Relaxed structures: amorphous SiO2/HfO2 with an oxide layer of 75% Mg and 25% Po

Each slab has the added oxide between SiO2 below and HfO2 above. Learned potentials melted, quenched and relaxed it. DFT then relaxed only its middle, for up to 12 steps.

A slab (Hf24Mg6O106Po2Si24), relaxed in r2SCAN:
162
Lattice="10.5 0 0 0 10.5 0 0 0 29" pbc="T T F"
O 4.485 0.013 5.087
O 4.401 7.62 5.149
O 4.502 2.638 5.633
O 2.312 8.982 5.727
Si 3.951 9.093 5.686
O 3.802 5.15 5.829
Si 5.057 1.201 6.084
O 6.688 1.162 6.249
Si 4.222 6.594 6.43
O 2.048 3.235 6.461
Si 3.596 3.694 6.477
O 0.42 6.954 6.864
Si 1.615 8.083 6.936
O 8.996 0.065 7.136
O 10.227 4.294 7.087
O 4.698 9.013 7.149
O 5.656 6.439 7.173
O 2.917 7.122 7.345
O 8.428 6.353 7.362
Si 7.608 0.792 7.565
O 4.47 0.941 7.601
Si 0.862 3.185 7.561
Si 9.959 5.845 7.603
O 0.477 1.61 7.744
O 0.916 9.347 7.737
Si 10.395 0.1 7.998
O 4.059 3.789 8.025
Si 6.963 6.134 8.065
Si 5.059 10.08 8.297
O 8.03 2.126 8.436
O 6.933 4.547 8.355
O 6.671 10.283 8.464
O 1.39 3.783 8.988
O 10.354 6.07 9.104
Si 7.58 3.421 9.345
Si 3.013 3.916 9.303
O 6.98 6.983 9.445
O 9.901 10.445 9.532
O 4.413 9.563 9.682
O 8.918 4.1 10.112
O 3.172 5.278 10.106
O 6.228 2.939 10.191
O 3.396 2.653 10.387
Si 9.81 5.506 10.493
O 2.719 7.739 10.714
Si 4.186 8.481 10.863
Si 9.713 0.494 11.047
Si 4.995 2.545 11.149
Si 7.115 6.842 11.088
O 0.65 1.341 11.194
Si 2.324 6.199 11.17
O 8.81 6.515 11.194
O 5.278 7.329 11.21
O 0.773 5.691 11.268
O 8.427 1.342 11.397
O 6.768 5.3 11.615
Si 1.93 2.112 11.719
O 5.322 1.13 11.841
O 9.667 9.668 12.052
O 7.374 8.103 12.175
O 2.972 1.141 12.345
O 4.804 3.707 12.29
O 4.207 9.254 12.326
O 1.615 3.474 12.434
O 2.993 6.049 12.653
Mg 7.174 1.205 12.873
Si 6.111 4.556 12.871
Si 8.595 8.832 12.95
Si 4.101 0.225 13.112
Mg 4.583 7.235 13.186
O 6.877 3.311 13.658
O 5.718 5.722 13.887
O 7.747 9.892 13.929
Hf 2.279 4.638 14.04
O 9.524 7.97 13.992
O 9.326 1.825 14.129
O 0.558 5.816 14.085
O 5.357 0.61 14.21
O 2.98 10.311 14.297
Po 9.313 3.789 14.495
O 3.138 2.946 14.69
Mg 5.061 2.542 14.793
Si 0.066 7.106 14.883
O 4.764 8.279 14.968
O 3.5 5.592 15.325
Po 9.497 0.199 15.528
O 1.296 8.018 15.508
O 0.599 3.719 15.576
Mg 5.526 6.507 15.633
Hf 6.342 9.508 15.69
O 7.203 7.648 15.772
Hf 3.088 9.199 15.87
Mg 1.849 2.037 15.956
O 7.695 0.825 16.263
O 8.517 3.8 16.35
O 9.823 6.513 16.271
O 0.062 1.34 16.743
O 5.507 2.716 16.689
O 2.427 0.306 17.015
O 4.761 9.945 16.985
O 9.912 8.977 17.137
Hf 3.382 4.845 17.196
O 2.937 2.892 17.358
O 1.568 5.559 17.36
O 5.04 6.156 17.443
Hf 8.317 7.527 17.486
Hf 7.265 2.56 17.648
O 2.883 7.989 17.598
O 7.134 9.178 17.614
Hf 10.307 4.445 17.7
Hf 0.911 7.524 17.709
Hf 4.042 1.333 18.007
Mg 0.586 0.022 18.194
O 7.557 5.889 18.233
O 6.196 1.098 18.608
O 9.126 3.049 18.718
O 10.109 6.194 18.83
Hf 4.21 8.608 19.031
O 6.363 3.549 19.239
O 3.822 4.959 19.176
Hf 5.87 5.435 19.159
O 9.125 0.219 19.277
O 1.001 3.842 19.258
O 0.806 8.716 19.278
Hf 7.266 10.081 19.382
O 3.659 10.353 19.651
O 1.179 0.982 19.764
O 3.811 2.347 19.774
O 8.584 8.13 19.84
O 6.025 8.508 19.958
Hf 10.368 2.389 20.301
O 3.472 7.585 20.445
Hf 2.647 4.117 20.606
Hf 10.084 9.505 20.821
Hf 10.213 6.005 20.932
Hf 5.399 2.459 20.983
O 6.168 6.114 20.998
O 6.222 0.4 21.057
O 1.677 5.771 21.201
Hf 2.581 0.68 21.436
O 9.771 4.104 21.483
Hf 7.443 7.723 21.518
O 9.729 0.936 21.579
O 1.828 2.608 21.609
O 4.462 4.232 21.711
O 1.295 9.735 21.74
O 7.25 2.811 21.774
O 0.209 7.646 21.988
Hf 2.3 7.803 21.992
O 8.385 9.402 22.135
O 8.507 6.145 22.224
O 4.297 1.422 22.26
Hf 8.019 1.06 22.695
Hf 5.104 5.945 22.734
O 3.417 9.536 22.692
Hf 5.337 9.987 22.674
O 5.902 8.015 22.844
Hf 8.143 4.187 22.909
O 3.35 6.676 23.236
O 6.489 4.946 23.708
O 8.741 2.532 23.813
O 6.577 0.368 23.864

A slab (Hf24Mg6O106Po2Si24), relaxed in r2SCAN:
162
Lattice="10.5 0 0 0 10.5 0 0 0 29" pbc="T T F"
O 0.985 2.749 5.453
O 1.237 5.369 5.58
O 4.037 5.784 5.651
O 2.121 0.061 5.827
O 10.129 0.573 5.828
O 2.299 7.861 5.805
O 9.185 4.072 6.036
O 6.572 4.59 6.139
Si 2.515 6.272 6.128
O 8.583 8.67 6.133
Si 1.067 1.28 6.162
O 7.373 2.01 6.215
Si 0.334 4.105 6.151
O 6.233 7.219 6.199
Si 5.492 5.781 6.465
Si 7.741 3.559 6.667
Si 1.964 9.177 6.702
Si 9.562 9.841 6.741
O 6.373 9.893 6.672
Si 7.108 8.425 6.832
Si 7.122 0.737 7.23
O 0.416 9.106 7.252
O 1.441 1.63 7.731
O 2.531 6.176 7.746
O 8.574 0.166 7.758
O 0.587 4.054 7.751
O 5.068 5.57 8.025
O 2.905 9.26 8.028
O 7.752 3.458 8.322
O 3.155 3.699 8.296
O 7.347 8.009 8.391
O 6.284 1.317 8.487
Si 1.657 3.068 8.468
Si 3.575 5.255 8.58
Si 7.27 2.336 9.372
Si 2.861 9.579 9.649
O 8.731 1.865 9.949
O 0.927 2.74 9.878
Si 7.773 8.07 9.95
O 9.206 8.843 10.014
O 3.376 5.686 10.105
O 1.416 8.857 10.072
O 2.867 0.543 10.258
O 4.103 8.792 10.405
Si 10.21 1.94 10.588
O 6.403 2.846 10.62
O 7.98 6.566 10.562
Si 0.045 9.319 10.75
O 6.694 8.884 10.834
O 0.041 0.42 11.041
Si 2.922 5.617 11.635
Si 5.226 9.052 11.57
O 10.069 5.433 11.79
O 1.938 4.349 11.863
Si 8.5 5.838 11.927
O 10.169 2.812 11.972
Si 6.937 3.011 12.148
Mg 3.074 0.59 12.189
O 7.698 4.441 12.202
O 2.171 6.908 12.226
O 0.047 8.602 12.242
O 5.128 0.033 12.314
Si 0.418 4.217 12.426
O 4.281 5.301 12.434
O 7.636 1.684 12.71
O 5.095 7.978 12.771
Si 1.45 8.134 12.989
O 5.622 3.157 13.135
O 2.489 9.37 13.123
O 8.322 6.825 13.174
O 1.913 1.657 13.482
Si 4.954 4.535 13.65
Mg 6.578 7.349 13.763
Hf 6.572 0.449 13.991
O 0.499 4.033 14.015
Mg 9.197 8.414 13.987
O 7.388 9.231 14.039
Po 0.006 1.567 14.195
O 5.928 5.538 14.49
O 0.883 7.718 14.452
Mg 2.183 3.305 14.706
O 10.274 10.103 14.698
O 3.895 4.156 14.836
Po 3.822 8.853 14.972
O 4.918 0.014 15.141
O 7.551 1.534 15.482
O 1.034 2.181 15.915
O 9.082 7.922 16.227
Hf 0.513 8.809 16.18
O 2.411 9.544 16.211
Hf 4.947 5.257 16.366
O 4.662 7.273 16.369
O 5.88 3.526 17.238
Hf 7.499 2.274 17.276
O 1.23 7.336 17.406
O 3.336 4.933 17.464
O 0.033 10.398 17.58
O 9.41 5.34 17.744
O 6.433 5.943 17.73
Hf 8.289 7.001 17.814
O 6.25 0.929 17.947
Hf 0.896 1.855 17.883
O 9.464 2.524 17.915
O 2.85 1.27 18.05
Mg 4.63 2.078 18.276
Mg 5.152 7.454 18.325
O 6.978 8.422 18.589
Si 0.842 7.444 18.928
O 4.402 9.077 18.911
O 9.733 7.93 19.017
O 1.117 3.569 19.053
O 7.651 3.324 19.313
Hf 9.504 4.229 19.286
Hf 2.875 4.698 19.347
Hf 6.212 4.693 19.414
Hf 6.248 10.077 19.391
Hf 2.92 10.245 19.389
Hf 9.92 9.948 19.451
O 4.481 3.537 19.571
O 1.408 8.807 19.609
O 8.161 0.351 19.814
O 1.186 6.14 19.823
O 4.549 6.123 19.814
O 0.923 0.821 19.853
O 8.025 5.86 19.877
O 4.589 0.819 19.975
O 2.811 4.819 21.532
O 6.321 4.824 21.528
O 9.818 4.824 21.534
O 2.813 10.067 21.53
O 6.322 10.071 21.528
O 9.824 10.07 21.523
O 2.816 2.091 21.73
O 6.319 2.095 21.72
O 9.817 2.098 21.721
O 2.826 7.344 21.727
O 6.326 7.347 21.718
O 9.829 7.345 21.726
Hf 1.065 0.977 22.013
Hf 4.569 0.98 22.015
Hf 8.07 0.979 22.009
Hf 1.075 6.228 22.02
Hf 4.575 6.231 22.013
Hf 8.075 6.23 22.014
Hf 2.817 3.563 23.115
Hf 6.32 3.565 23.109
Hf 9.818 3.563 23.115
Hf 2.826 8.813 23.115
Hf 6.328 8.813 23.11
Hf 9.828 8.816 23.111
O 1.063 2.411 23.542
O 4.571 2.415 23.54
O 8.067 2.414 23.538
O 1.069 4.852 23.492
O 4.568 4.855 23.481
O 8.066 4.856 23.487
O 1.08 7.66 23.547
O 4.581 7.663 23.542
O 8.075 7.663 23.54
O 1.07 10.102 23.484
O 4.572 10.104 23.483
O 8.079 10.104 23.479

A slab (Hf24Mg6O106Po2Si24), relaxed in r2SCAN:
162
Lattice="10.5 0 0 0 10.5 0 0 0 28" pbc="T T F"
O 5.09 1.649 5.09
O 2.459 2.173 5.105
O 3.092 10.142 5.073
O 7.808 2.2 5.355
O 2.63 7.328 5.38
Si 3.602 1.123 5.575
O 6.095 4.151 5.617
O 10.441 2.784 5.67
O 9.418 0.23 5.833
Si 6.279 2.517 5.807
O 2.141 4.635 5.763
O 0.182 6.115 5.825
Si 3.26 8.761 5.923
Si 1.507 3.139 6.002
Si 9.194 1.832 6.131
O 4.846 8.746 6.146
Si 1.749 6.162 6.155
O 8.343 5.433 6.262
O 9.32 8.074 6.39
Si 6.777 5.261 6.607
O 6.265 6.781 6.562
O 7.219 9.412 6.685
Si 9.443 6.507 6.761
Si 8.832 9.543 6.786
Si 6.088 8.315 7.052
O 3.617 1.126 7.206
O 6.202 2.205 7.406
O 2.619 8.9 7.4
O 1.699 2.822 7.597
O 8.988 1.961 7.756
O 1.749 6.509 7.763
O 6.53 4.688 8.107
Si 3.077 2.262 8.233
O 4.138 3.494 8.333
O 9.324 9.931 8.285
O 9.465 6.393 8.393
Si 5.746 3.326 8.484
Si 2.61 7.685 8.475
O 5.972 8.357 8.685
O 3.969 6.852 8.789
Si 9.261 0.891 8.95
O 0.202 1.247 9.576
O 9.472 4.135 9.7
O 3.376 1.687 9.81
Si 5.097 7.509 9.752
Si 9.596 5.762 9.873
O 1.991 8.248 9.874
O 8.051 0.894 10.006
O 5.865 2.808 9.995
Po 0.582 3.085 10.409
O 6.14 6.544 10.463
O 0.532 5.888 10.647
Si 4.813 1.802 10.738
O 7.471 8.892 10.703
O 5.638 0.391 10.875
O 8.617 6.492 10.895
O 4.295 8.288 10.945
Si 7.204 10.446 11
Si 7.317 7.364 11.289
Si 2.717 8.249 11.348
O 9.947 2.443 11.838
O 1.792 4.257 12.123
O 4.544 2.356 12.241
Si 1.153 5.742 12.172
O 2.282 6.926 12.207
O 2.308 9.469 12.324
O 7.876 0.22 12.494
O 7.078 3.021 12.682
O 6.926 7.476 12.79
Si 5.594 3.098 13.328
Hf 8.751 2.234 13.388
O 2.102 1.248 13.524
O 5.035 4.619 13.546
O 0.17 5.854 13.472
O 9.336 8.557 13.606
Mg 1.967 3.146 13.676
Si 2.774 10.299 13.676
Mg 6.276 6.089 13.823
Si 8.361 9.83 13.855
O 4.26 9.87 14.046
O 0.026 3.094 14.295
O 9.333 0.542 14.393
O 7.072 9.65 14.725
Po 0.435 7.951 14.759
Mg 0.601 1.115 14.938
O 5.568 2.556 14.859
O 7.934 5.827 14.982
O 1.877 9.86 15.055
O 8.258 3.08 15.184
Hf 9.649 4.715 15.279
O 5.341 6.946 15.343
Mg 4.422 4.145 15.414
O 2.67 3.313 15.475
Hf 5.4 8.961 15.493
O 0.164 6.403 16.071
O 10.238 9.003 16.363
Hf 7.016 2.829 16.75
Hf 6.954 6.204 16.732
O 5.761 4.512 16.782
O 6.322 1.01 16.917
O 0.758 1.132 16.888
O 0.402 4.139 16.91
O 6.696 8.261 16.926
O 4.178 9.699 16.984
O 8.327 4.654 17.198
Hf 2.207 9.934 17.166
Hf 2.073 2.934 17.329
Mg 1.823 5.978 17.435
O 1.913 7.948 17.396
O 3.121 1.302 17.946
O 3.103 4.552 17.876
O 8.684 7.003 17.994
O 8.667 2.384 18.129
Hf 10.4 8.038 18.195
Hf 5.061 0.875 18.392
Hf 9.929 0.904 18.509
Hf 9.757 4.319 18.547
O 8.9 9.636 18.609
Mg 4.94 4.62 18.666
Hf 7.332 8.311 18.733
O 5.801 2.743 18.865
O 0.518 6.099 18.928
O 6.236 6.336 18.89
O 0.942 9.849 18.907
O 0.625 2.75 19.018
O 6.04 9.795 19.12
O 9.94 1.017 20.646
O 9.935 4.512 20.646
O 9.937 8.014 20.648
O 4.689 1.012 20.658
O 4.685 4.506 20.66
O 4.686 8.002 20.659
O 1.969 1.011 20.842
O 1.965 4.515 20.844
O 1.966 8.014 20.844
O 7.217 1.009 20.852
O 7.212 4.506 20.86
O 7.215 8.009 20.855
Hf 0.851 2.763 21.125
Hf 6.1 2.757 21.146
Hf 0.85 6.263 21.128
Hf 6.1 6.258 21.146
Hf 0.852 9.763 21.128
Hf 6.104 9.759 21.142
Hf 3.435 1.01 22.239
Hf 8.692 1.01 22.237
Hf 3.433 4.511 22.24
Hf 8.692 4.508 22.238
Hf 3.434 8.01 22.24
Hf 8.69 8.01 22.238
O 4.73 2.757 22.619
O 9.988 2.763 22.604
O 4.731 6.255 22.619
O 9.986 6.261 22.605
O 4.73 9.759 22.609
O 9.986 9.765 22.603
O 2.288 2.762 22.655
O 7.545 2.756 22.671
O 2.288 6.264 22.659
O 7.546 6.261 22.668
O 2.287 9.761 22.662
O 7.544 9.761 22.668

A slab (Hf24Mg6O106Po2Si24), relaxed in r2SCAN:
162
Lattice="10.5 0 0 0 10.5 0 0 0 29" pbc="T T F"
O 4.387 8.602 5.481
O 2.157 7.042 5.621
O 7.006 9.18 5.646
O 1.742 9.541 5.699
O 4.971 0.527 5.891
O 9.665 8.575 5.909
Si 2.89 8.423 6.057
Si 5.517 9.542 6.198
O 5.868 2.868 6.336
O 10.315 5.756 6.301
O 10.125 0.453 6.429
O 2.182 4.626 6.361
O 7.888 6.806 6.405
O 8.047 4.34 6.505
Si 8.16 8.385 6.48
Si 0.329 9.527 6.519
O 3.144 2.26 6.644
Si 1.388 6 6.598
Si 4.702 1.822 6.803
O 0.4 2.81 6.819
Si 8.85 5.644 6.97
Si 1.938 3.24 7.124
Si 7.188 3.207 7.227
Si 9.874 1.693 7.401
O 8.286 2.009 7.383
O 3.113 8.473 7.674
O 5.635 9.435 7.811
O 1.496 6.551 8.13
O 8.072 8.752 8.074
O 0.643 9.047 8.056
O 4.987 1.571 8.395
O 8.966 5.626 8.593
Si 1.843 8.073 8.598
O 1.97 3.516 8.709
O 6.578 3.609 8.697
O 10.328 1.296 8.885
Si 6.776 9.222 8.938
O 6.998 0.398 9.481
Si 6.105 1.87 9.474
Si 1.66 4.138 10.129
Si 9.499 5.429 10.128
O 6.411 8.218 10.108
O 0.018 4.132 10.2
O 2.049 8.142 10.175
O 2.175 5.578 10.636
O 10.344 6.715 10.695
Po 9.432 1.424 10.834
O 5.512 1.885 10.993
O 2.414 3.084 11.042
Si 1.413 6.935 11.124
O 8.343 5.035 11.179
O 9.086 9.979 11.328
Si 5.997 8.449 11.655
O 5.02 9.784 11.659
O 0.663 1.265 11.898
Si 4.892 0.883 12.168
Si 2.035 2.096 12.223
O 3.278 1.072 12.263
O 8.076 2.573 12.259
O 5.054 7.331 12.313
O 7.335 8.417 12.542
Si 8.364 4.143 12.586
O 1.849 7.428 12.569
Mg 3.49 8.513 12.617
Si 8.719 9.31 12.777
O 9.906 4.104 13.161
O 1.81 3.05 13.505
O 9.79 8.373 13.485
O 5.477 0.925 13.645
O 7.355 4.886 13.595
Mg 6.107 6.36 13.658
O 8.284 10.431 13.888
Mg 1.296 8.406 14.227
O 3.113 9.423 14.232
Si 0.422 3.478 14.252
Mg 7.3 1.593 14.852
O 10.499 2.058 14.948
O 0.392 9.968 15.08
O 0.708 4.647 15.306
Hf 4.308 0.08 15.418
O 5.984 6.355 15.546
Si 0.873 0.886 15.656
O 2.411 1.282 15.728
Mg 7.673 5.071 15.679
O 9.196 6.508 15.738
O 1.385 7.157 15.735
Po 8.967 9.282 15.669
O 8.359 3.195 15.822
Si 0.245 6.057 15.94
O 5.66 1.587 16.033
O 5.453 9.136 15.981
O 8.331 0.56 16.394
O 0.414 0.8 17.246
Hf 5.603 7.415 17.163
Hf 9.068 2.207 17.442
O 10.274 8.656 17.511
O 3.779 0.502 17.616
O 7.544 5.663 17.634
O 0.197 5.938 17.602
O 0.411 3.213 17.693
O 3.704 3.219 17.739
O 3.707 8.122 17.683
O 7.416 8.385 17.655
Hf 5.358 2 17.918
Mg 1.921 7.292 17.851
Hf 2.094 1.942 18.017
O 7.196 2.819 18.001
Hf 8.971 7.027 18.137
O 5.143 5.833 18.529
O 8.938 0.469 19.004
O 5.774 0.494 19.147
O 2.132 5.699 19.084
Hf 3.739 9.542 19.107
Hf 0.184 9.868 19.139
Hf 7.353 4.419 19.21
Hf 0.37 4.567 19.216
Hf 3.793 4.636 19.229
O 1.918 0.484 19.347
Hf 7.292 9.74 19.251
O 9.081 3.24 19.532
O 9.112 5.726 19.624
O 1.893 8.495 19.551
O 5.53 8.503 19.63
O 2.001 3.187 19.696
O 5.496 3.371 19.701
O 9.033 8.444 19.715
O 0.266 4.378 21.31
O 3.766 4.379 21.312
O 7.268 4.376 21.311
O 0.274 9.629 21.306
O 3.773 9.624 21.307
O 7.267 9.628 21.309
O 0.267 1.853 21.504
O 3.769 1.851 21.497
O 7.264 1.85 21.502
O 0.263 7.102 21.505
O 3.767 7.099 21.508
O 7.271 7.098 21.499
Hf 2.018 2.968 21.79
Hf 5.516 2.97 21.792
Hf 9.015 2.968 21.792
Hf 2.016 8.215 21.79
Hf 5.52 8.216 21.791
Hf 9.016 8.218 21.79
Hf 0.268 0.38 22.89
Hf 3.769 0.38 22.889
Hf 7.266 0.382 22.893
Hf 0.262 5.63 22.895
Hf 3.764 5.63 22.897
Hf 7.267 5.632 22.894
O 2.021 1.526 23.314
O 5.515 1.531 23.32
O 9.015 1.531 23.319
O 2.014 4.334 23.266
O 5.514 4.338 23.267
O 9.015 4.338 23.266
O 2.011 6.777 23.32
O 5.52 6.779 23.318
O 9.013 6.782 23.325
O 2.021 9.584 23.261
O 5.521 9.587 23.263
O 9.021 9.591 23.258

A slab (Hf24Mg6O106Po2Si24), relaxed in r2SCAN:
162
Lattice="10.5 0 0 0 10.5 0 0 0 28" pbc="T T F"
O 1.002 2.716 5.228
O 2.278 7.878 5.249
O 2.104 0.169 5.29
O 9.487 4.816 5.345
O 1.642 5.239 5.356
O 3.65 2.209 5.493
O 10.461 9.365 5.552
Si 2.14 1.703 5.842
Si 0.465 4.179 5.77
Si 1.547 9.244 5.831
O 4.192 6.049 5.935
O 9.032 7.354 5.935
O 7.857 9.764 5.898
O 6.905 5.936 5.993
Si 2.596 6.413 5.954
O 5.622 3.816 6.092
Si 8.516 5.862 6.206
O 6.033 1.217 6.264
Si 4.952 2.414 6.44
Si 9.152 8.893 6.364
Si 5.515 5.344 6.607
Si 6.982 0.121 6.966
O 0.287 3.91 7.36
O 1.738 9.137 7.435
O 2.01 1.713 7.478
O 2.138 6.531 7.509
O 8.753 5.523 7.77
O 6.092 9.52 7.796
O 8.085 0.843 7.95
O 4.447 2.524 7.991
O 9.304 9.105 7.999
O 5.449 5.414 8.243
Si 2.284 7.912 8.332
O 3.814 0.083 8.358
Si 3.244 1.565 8.52
Si 9.769 4.477 8.46
O 3.886 8.082 8.58
Si 4.805 9.402 8.767
Si 8.934 10.326 8.966
O 8.938 3.253 9.187
O 6.771 7.454 9.245
O 10.424 0.167 9.571
O 0.05 5.29 9.633
Si 6.224 5.946 9.576
O 1.408 8.177 9.677
O 2.842 2.016 10.008
O 7.505 5.112 10.082
O 7.97 9.72 10.145
O 5.352 9.399 10.316
Si 6.843 8.593 10.397
Si 0.866 9.568 10.367
Si 8.137 3.701 10.56
O 5.264 5.928 10.874
O 2.227 10.23 10.988
O 7.018 2.783 11.244
Si 10.448 5.321 11.265
Si 2.578 1.294 11.473
O 9.405 4.032 11.592
O 10.427 9.15 11.577
O 9.608 6.648 11.785
O 6.798 7.813 11.787
O 4.097 1.14 12.1
Po 5.046 3.453 12.087
O 1.28 5.144 12.065
Mg 4.202 9.287 12.169
O 1.532 2.016 12.386
Si 5.713 6.661 12.459
O 4.211 7.37 12.546
Si 10.165 7.923 12.598
O 9.163 1.169 12.963
Mg 10.327 2.829 12.995
O 6.083 5.017 12.954
Mg 2.564 6.195 13.144
O 5.838 9.987 13.327
O 3.536 4.286 13.437
O 0.989 7.656 13.438
O 8.936 8.737 13.432
O 5.585 2.203 13.662
Si 9.391 10.345 13.809
Si 4.766 0.625 13.901
O 3.377 10.185 13.946
O 6.406 7.031 13.978
Mg 7.554 1.938 14.203
O 8.574 3.666 14.295
Mg 6.946 5.15 14.718
Mg 1.966 8.818 14.719
Hf 6.847 8.804 14.672
O 0.198 10.194 14.737
O 0.652 3.283 14.816
O 8.154 0.02 14.936
O 3.052 6.842 14.936
Po 2.634 3.099 14.981
O 5.161 0.702 15.492
Hf 9.351 3.517 16.115
O 7.546 2.313 16.174
O 5.597 5.373 16.287
O 8.142 5.362 16.294
O 8.165 8.346 16.286
O 5.574 8.538 16.285
Hf 4.173 6.809 16.444
O 2.811 4.42 16.543
O 2.967 8.871 16.5
O 0.11 5.179 16.632
O 0.26 8.413 16.606
Hf 9.546 10.143 16.633
O 2.77 1.565 16.718
O 10.169 1.583 16.802
Hf 9.452 6.809 17.018
Hf 4.077 10.443 17.001
O 7.96 10.405 17.896
Hf 1.559 5.106 17.993
Hf 6.776 5.144 17.959
O 2.816 6.758 17.984
Hf 6.824 8.582 18.044
Hf 1.331 1.415 18.081
Hf 7.283 1.986 18.081
Hf 1.697 8.537 18.099
O 8.418 3.591 18.185
O 8.073 6.887 18.418
O 0.805 3.307 18.543
O 5.784 3.325 18.464
O 5.552 6.88 18.47
O 0.191 10.182 18.452
O 5.451 10.192 18.465
O 2.678 10.32 18.525
O 0.336 6.814 18.576
O 1.501 1.57 20.18
O 6.748 1.566 20.169
O 1.504 5.068 20.187
O 6.751 5.073 20.171
O 1.501 8.563 20.18
O 6.749 8.565 20.175
O 4.221 1.559 20.369
O 9.476 1.569 20.37
O 4.226 5.062 20.378
O 9.477 5.065 20.375
O 4.224 8.559 20.375
O 9.475 8.567 20.369
Hf 0.094 3.317 20.669
Hf 5.337 3.311 20.652
Hf 0.095 6.816 20.666
Hf 5.343 6.812 20.663
Hf 0.092 10.316 20.66
Hf 5.338 10.312 20.658
Hf 2.757 1.558 21.765
Hf 8.004 1.566 21.754
Hf 2.76 5.059 21.77
Hf 8.004 5.065 21.757
Hf 2.756 8.558 21.766
Hf 8.007 8.566 21.757
O 1.465 3.311 22.144
O 6.712 3.318 22.12
O 1.464 6.818 22.142
O 6.714 6.817 22.136
O 1.465 10.315 22.132
O 6.713 10.322 22.127
O 3.908 3.305 22.188
O 9.152 3.314 22.19
O 3.908 6.808 22.193
O 9.154 6.818 22.184
O 3.908 10.308 22.19
O 9.154 10.316 22.183

A slab (Hf24Mg6O106Po2Si24), relaxed in r2SCAN:
162
Lattice="10.5 0 0 0 10.5 0 0 0 29" pbc="T T F"
O 3.56 4.599 5.472
O 1.228 3.155 5.674
O 6.222 5.467 5.726
O 5.62 2.829 5.798
O 1.014 5.761 5.824
O 0.452 0.403 6.069
Si 5.069 4.354 6.118
Si 2.032 4.522 6.123
O 8.871 6.285 6.139
O 6.392 0.08 6.183
O 6.923 8.059 6.247
O 0.21 8.219 6.329
Si 7.275 6.494 6.481
Si 0.953 1.858 6.635
Si 10.4 6.647 6.626
Si 6.131 1.59 6.75
Si 10.399 9.663 7.002
Si 7.186 9.444 7.062
O 2.431 1.623 7.245
O 8.786 9.761 7.172
O 7.603 1.926 7.309
O 10.278 2.245 7.69
O 4.848 4.446 7.725
O 2.263 4.556 7.735
O 5.017 1.381 7.903
O 8.531 4.134 8.065
O 7.056 6.276 8.072
Si 8.781 2.547 8.197
O 0.083 6.417 8.236
Si 3.51 1.493 8.437
O 0.661 9.747 8.447
O 6.623 9.384 8.597
Si 3.548 4.322 8.694
Si 7.683 5.137 9.003
O 3.064 0.186 9.246
O 3.448 2.837 9.341
Si 1.82 9.692 9.64
O 8.718 2.158 9.718
Si 10.296 6.183 9.802
O 3.733 5.32 9.883
O 6.4 4.801 9.97
O 8.769 5.703 10.033
O 2.731 8.346 9.971
Si 6.685 9.585 10.216
O 0.808 5.106 10.418
O 10.264 7.623 10.565
O 6.954 0.605 10.698
O 5.175 9.321 10.728
Si 5.093 5.316 10.811
O 7.844 8.671 10.906
Si 4.015 8.219 11.046
O 1.128 10.34 10.968
Si 8.096 1.684 11.118
O 4.959 6.882 11.227
Mg 3.64 2.703 11.72
Si 9.147 8.05 11.672
O 9.355 0.996 11.867
O 4.846 4.188 11.917
O 7.548 2.854 12.027
Si 1.028 4.769 12.031
Si 0.093 0.044 12.216
O 2.021 3.469 12.193
O 3.366 8.631 12.454
O 10.174 4.015 12.59
O 9.956 9.114 12.608
O 1.453 6.129 12.736
O 8.751 6.89 12.688
O 4.221 1.475 13.294
O 0.795 0.664 13.527
Mg 5.823 3.699 13.498
O 7.08 5.157 13.574
Mg 2.145 7.632 13.638
Mg 4.036 9.99 13.606
Hf 8.559 3.561 13.735
Mg 0.994 2.747 13.779
Si 8.084 6.324 14.053
O 7.04 2.557 14.558
Si 3.985 2.061 14.829
O 4.273 3.662 14.798
O 7.425 7.61 14.786
O 1.347 4.283 14.94
O 9.117 5.375 14.908
O 2.299 9.178 14.945
O 9.845 2.704 15.035
O 3.328 6.76 14.998
O 2.412 1.848 15.136
O 5.02 9.24 15.063
Hf 1.261 0.232 15.569
Hf 2.975 5.01 15.709
Mg 7.004 1.155 15.821
O 4.928 1.278 15.907
Hf 3.988 8.244 16.231
Hf 10.329 4.244 16.345
Si 7.258 8.108 16.322
O 7.389 9.745 16.578
O 5.866 7.468 16.953
O 10.455 10.155 16.955
O 1.377 5.499 17.07
O 8.514 7.459 17.113
O 2.44 0.315 17.303
O 8.242 1.613 17.336
O 4.184 5.374 17.312
O 0.509 2.887 17.657
O 8.83 4.733 17.788
O 3.589 2.653 17.985
O 2.001 8.006 18.035
Po 4.462 0.774 18.061
O 4.372 9.08 18.165
Hf 8.394 10.219 18.401
O 6.168 3.349 18.469
Hf 1.038 9.685 18.6
Po 8.112 3.017 18.811
Hf 4.484 4.337 18.888
Hf 1.804 6.203 18.861
Hf 1.757 2.359 19.044
Hf 8.678 6.971 18.997
Hf 5.489 7.69 19.142
O 7.2 8.675 19.126
O 9.807 8.805 19.089
O 2.45 4.223 19.326
O 7.209 0.843 19.549
O 0.177 0.865 19.516
O 6.823 6.133 19.536
O 3.083 0.717 19.637
O 10.45 6.139 19.591
O 3.798 6.316 19.604
O 1.679 2.238 21.246
O 5.181 2.242 21.243
O 8.673 2.244 21.247
O 1.695 7.487 21.239
O 5.188 7.491 21.239
O 8.681 7.492 21.245
O 1.687 4.96 21.438
O 5.187 4.962 21.441
O 8.687 4.966 21.448
O 1.683 10.212 21.435
O 5.188 10.215 21.434
O 8.685 10.214 21.437
Hf 3.435 0.829 21.723
Hf 6.935 0.834 21.726
Hf 10.434 0.828 21.728
Hf 3.439 6.078 21.725
Hf 6.935 6.081 21.731
Hf 10.439 6.075 21.728
Hf 1.685 3.492 22.831
Hf 5.184 3.492 22.831
Hf 8.682 3.493 22.835
Hf 1.689 8.74 22.823
Hf 5.188 8.743 22.823
Hf 8.686 8.745 22.828
O 3.434 2.198 23.198
O 6.928 2.2 23.203
O 10.429 2.196 23.201
O 3.442 7.449 23.196
O 10.444 7.446 23.195
O 6.932 7.451 23.203
O 3.436 9.891 23.248
O 3.433 4.641 23.256
O 6.934 4.643 23.26
O 10.439 4.638 23.261
O 6.938 9.894 23.251
O 10.437 9.887 23.254
